Relaxed point defects in ScSb3Te6 (R-3m)

Each is one defect in a periodic cell, named by the atoms that it adds and removes. Nearby atoms may have rearranged, and its site needn't be the most stable one. Unless it was free, the lattice is the bulk crystal's, which may come from another functional.

N in place of one Te atom (NSb18Sc6Te35, charge -1), loosely relaxed in r2SCAN+rVV10:
60
Lattice="-4.2428 -2.4496 -10.3865 8.4855 4.8991 -10.3865 12.7283 -7.3487 0" pbc="T T T"
Te 16.955 -4.891 -20.755
Sb 14.88 -3.637 -18.656
Te 6.661 1.077 -17.397
Te 2.025 1.151 -17.163
Te 8.475 -2.436 -16.995
Te 12.681 -2.385 -16.981
Te 8.509 -4.93 -14.161
Te 12.757 -4.937 -14.154
Te 4.265 2.461 -14.168
Te 6.466 -1.112 -13.987
Te 10.466 -1.117 -13.979
Te 14.976 -1.098 -14.035
Te 8.496 2.345 -13.904
Te 1.832 -1.102 -13.744
Sb 2.15 -3.694 -12.46
Sb 10.716 -3.688 -12.535
Sb 14.794 -3.659 -12.544
Sb 12.734 0.001 -12.455
Sb 8.501 -7.324 -12.39
Sb 6.438 -3.609 -12.392
Sb 19.02 -3.607 -12.36
Sb 4.207 0.015 -12.391
Sc 8.5 0.003 -12.121
Sc -0.037 -0.713 -11.386
Te 6.355 -6.107 -10.388
Te 10.641 -6.094 -10.412
Te 14.816 -6.058 -10.417
Te 4.255 -2.451 -10.443
Te 8.545 -2.464 -10.397
Te 12.724 -2.441 -10.391
Te 16.917 -2.43 -10.393
Te 6.361 1.244 -10.387
Te 14.807 1.217 -10.354
Te 10.632 1.183 -10.336
N -0.267 -2.204 -10.033
Sc -0.027 -4.089 -9.295
Sc 8.492 -4.973 -8.58
Sc 16.962 -4.876 -8.637
Sb -1.872 -1.375 -8.627
Sb 4.21 -4.895 -8.376
Sb 6.41 -1.269 -8.415
Sb 8.506 2.466 -8.382
Sb 12.73 -4.872 -8.305
Sb 2.16 -1.164 -8.339
Sb 10.673 -1.208 -8.212
Sb 14.77 -1.195 -8.236
Te 1.876 -3.722 -6.972
Te 4.274 0.142 -6.853
Te 8.516 -7.238 -6.836
Te 14.983 -3.766 -6.769
Te 6.467 -3.736 -6.838
Te 10.461 -3.793 -6.727
Te 0.046 -0.01 -6.649
Te 8.446 0.013 -6.619
Te 4.218 -2.464 -3.799
Te 10.478 -6.031 -3.555
Te 8.464 -2.547 -3.556
Te 2.357 1.299 -3.39
Sb 2.064 -1.248 -2.021
Sc 8.448 -4.892 -1.746

N in place of one Te atom (NSb18Sc6Te35, charge +1), loosely relaxed in r2SCAN+rVV10:
60
Lattice="-4.2428 -2.4496 -10.3865 8.4855 4.8991 -10.3865 12.7283 -7.3487 0" pbc="T T T"
Te 10.528 -1.197 -20.68
Te 4.261 2.447 -20.731
Sb 14.842 -3.731 -18.781
Sc 8.466 -0.284 -18.748
Te 1.974 1.131 -17.147
Te 6.485 1.113 -17.117
Te 8.464 -2.48 -17.003
Te 12.74 -2.466 -17.001
Te 8.466 -4.915 -14.085
Te 2.002 -1.095 -14.054
Te 4.292 2.465 -14.099
Te 12.737 -4.955 -14.031
Te 14.951 -1.132 -13.968
Te 10.48 -1.159 -13.932
Te 6.491 -1.133 -13.948
Te 8.563 2.375 -13.85
Sb 8.432 -7.359 -12.421
Sb 6.3 -3.685 -12.412
Sb 10.636 -3.689 -12.416
Sb 14.844 -3.66 -12.442
Sb 4.269 0.046 -12.404
Sb 12.698 -0.014 -12.39
Sc 12.673 -7.33 -12.265
Sb 1.939 -3.561 -12.279
Sb 19.127 -3.606 -12.301
N 0.917 -1.694 -12.314
Sc 8.515 -0.005 -12.076
Te 10.624 -6.166 -10.371
Te 6.351 -6.132 -10.352
Te 14.822 -6.089 -10.382
Te 4.202 -2.45 -10.36
Te 12.717 -2.448 -10.359
Te 8.491 -2.46 -10.336
Te 16.938 -2.447 -10.341
Te 6.366 1.202 -10.342
Te 10.638 1.25 -10.297
Sc 8.522 -4.927 -8.61
Sc 4.203 2.419 -8.628
Sb 6.351 -1.322 -8.383
Sb 2.074 -1.231 -8.36
Sb 4.229 -4.913 -8.292
Sb 12.698 -4.913 -8.299
Sb -2.111 -1.254 -8.272
Sb 10.586 -1.273 -8.31
Sb 14.847 -1.287 -8.284
Sb 8.467 2.431 -8.286
Te 8.543 -7.291 -6.822
Te 1.969 -3.752 -6.755
Te 6.503 -3.792 -6.788
Te 14.966 -3.782 -6.768
Te 4.131 0.046 -6.85
Te 10.466 -3.779 -6.73
Te 12.697 -7.345 -6.564
Te 8.414 -0.025 -6.607
Te 4.233 -2.455 -3.778
Te 14.841 -6.02 -3.729
Te 10.433 -6.065 -3.525
Te 8.452 -2.582 -3.519
Sb 2.202 -1.105 -2.157
Sc 8.436 -4.835 -1.736

N in place of one Te atom (NSb18Sc6Te35, atomic moments summing to 0.5 μB), relaxed in r2SCAN+rVV10:
60
Lattice="-4.2428 -2.4496 -10.3865 8.4855 4.8991 -10.3865 12.7283 -7.3487 0" pbc="T T T"
Te 4.244 2.443 -20.729
Te 10.592 -1.417 -20.552
Sc 8.524 -0.204 -18.861
Sb 14.877 -3.718 -18.786
Te 1.998 1.143 -17.191
Te 6.504 1.095 -17.172
Te 8.471 -2.409 -17.063
Te 12.77 -2.471 -16.982
Te 2.05 -0.926 -14.256
Te 8.431 -4.886 -14.1
Te 17.032 -4.831 -14.142
Te 12.713 -4.951 -13.998
Te 6.504 -1.149 -13.978
Te 14.964 -1.135 -13.969
Te 10.485 -1.147 -13.938
Te 8.554 2.381 -13.842
Sb 4.245 0.076 -12.573
Sb 8.453 -7.313 -12.456
N 1.138 -1.663 -12.539
Sb 6.208 -3.66 -12.358
Sb 10.619 -3.683 -12.398
Sb 14.807 -3.654 -12.405
Sb 12.703 -0.016 -12.409
Sb 19.109 -3.603 -12.314
Sc 0.045 -0.016 -12.325
Sc 8.496 0.003 -12.101
Sb 1.609 -3.516 -11.829
Te 10.642 -6.163 -10.405
Te 6.356 -6.114 -10.356
Te 14.824 -6.12 -10.386
Te 6.352 1.2 -10.373
Te 8.481 -2.457 -10.34
Te 12.732 -2.486 -10.346
Te 16.942 -2.459 -10.331
Te 4.163 -2.44 -10.343
Te 10.645 1.216 -10.321
Sc 8.55 -4.93 -8.617
Sc 4.206 2.386 -8.624
Sb -2.038 -1.323 -8.373
Sb 6.325 -1.328 -8.361
Sb 4.244 -4.918 -8.294
Sb 12.74 -4.925 -8.321
Sb 2.041 -1.302 -8.334
Sb 10.585 -1.289 -8.31
Sb 8.47 2.418 -8.34
Sb 14.86 -1.319 -8.228
Te 8.616 -7.317 -6.891
Te 6.525 -3.797 -6.788
Te 4.131 0.036 -6.835
Te 14.99 -3.879 -6.723
Te 1.991 -3.767 -6.722
Te 10.471 -3.77 -6.732
Te -0.048 -0.048 -6.587
Te 8.432 -0.05 -6.622
Te 14.864 -6.06 -3.689
Te 4.252 -2.418 -3.66
Te 10.413 -6.015 -3.521
Te 8.162 -2.395 -3.285
Sb 2.191 -1.131 -2.041
Sc 8.414 -4.827 -1.72
